Relaxed structures from a DFT study of gaseous AlMe(NMe2)2; name: bis(dimethylamido)(methyl)aluminium

They can include metastable forms and fragments. An ion may have rearranged or come apart. Learned potentials proposed many of the starting structures.

The neutral form of AlMe(NMe2)2 (1 Al, 5 C, 15 H and 2 N atoms, singlet), relaxed in ωB97X-D3(BJ):
23
pbc="F F F"
Al -0.206 -0.576 0.096
C -0.849 -2.377 0.487
H -1.9 -2.373 0.823
H -0.776 -3.057 -0.376
H -0.258 -2.831 1.301
C 1.594 0.906 -1.59
N 0.716 -0.229 -1.389
C 0.676 -1.095 -2.552
H 1.23 1.583 -2.389
H 2.612 0.578 -1.882
H 1.694 1.495 -0.667
H 0.29 -0.567 -3.446
H 0.023 -1.963 -2.373
H 1.682 -1.482 -2.81
C -0.487 2.151 1.013
N -0.537 0.726 1.267
C -0.933 0.429 2.63
H 0.298 2.658 1.611
H -1.45 2.637 1.263
H -0.285 2.354 -0.049
H -1.925 0.859 2.872
H -0.996 -0.659 2.791
H -0.212 0.833 3.368

The cation of AlMe(NMe2)2 (1 Al, 5 C, 15 H and 2 N atoms, charge +1, doublet), relaxed in ωB97X-D3(BJ):
23
pbc="F F F"
Al -0.275 -0.724 -0.049
C -1.248 -2.309 0.427
H -2.243 -2.077 0.841
H -1.393 -2.962 -0.448
H -0.704 -2.899 1.184
C 1.596 0.959 -1.467
N 0.757 -0.228 -1.363
C 0.906 -1.115 -2.519
H 1.301 1.583 -2.329
H 2.655 0.679 -1.602
H 1.537 1.574 -0.558
H 0.608 -0.601 -3.45
H 0.274 -2.011 -2.413
H 1.952 -1.449 -2.631
C -0.782 2.07 0.889
N -0.489 0.706 1.252
C -0.469 0.418 2.665
H -0.02 2.741 1.327
H -1.755 2.365 1.322
H -0.802 2.193 -0.201
H -1.444 0.684 3.113
H -0.258 -0.643 2.851
H 0.295 1.046 3.159

The anion of AlMe(NMe2)2 (1 Al, 5 C, 15 H and 2 N atoms, charge -1, doublet), relaxed in ωB97X-D3(BJ):
23
pbc="F F F"
Al -0.101 -0.962 0.278
C -1.893 -1.756 -0.154
H -2.554 -0.99 -0.608
H -1.782 -2.576 -0.886
H -2.411 -2.173 0.728
C 0.778 0.878 -1.772
N 0.906 -0.428 -1.184
C 1.8 -1.27 -1.926
H 0.394 0.843 -2.82
H 1.751 1.424 -1.821
H 0.082 1.497 -1.183
H 1.465 -1.438 -2.978
H 1.886 -2.258 -1.444
H 2.831 -0.847 -1.994
C 0.763 1.409 1.659
N -0.343 0.56 1.307
C -1.461 0.741 2.191
H 1.12 1.247 2.704
H 0.506 2.491 1.579
H 1.618 1.219 0.99
H -1.849 1.787 2.169
H -2.293 0.077 1.907
H -1.215 0.525 3.259
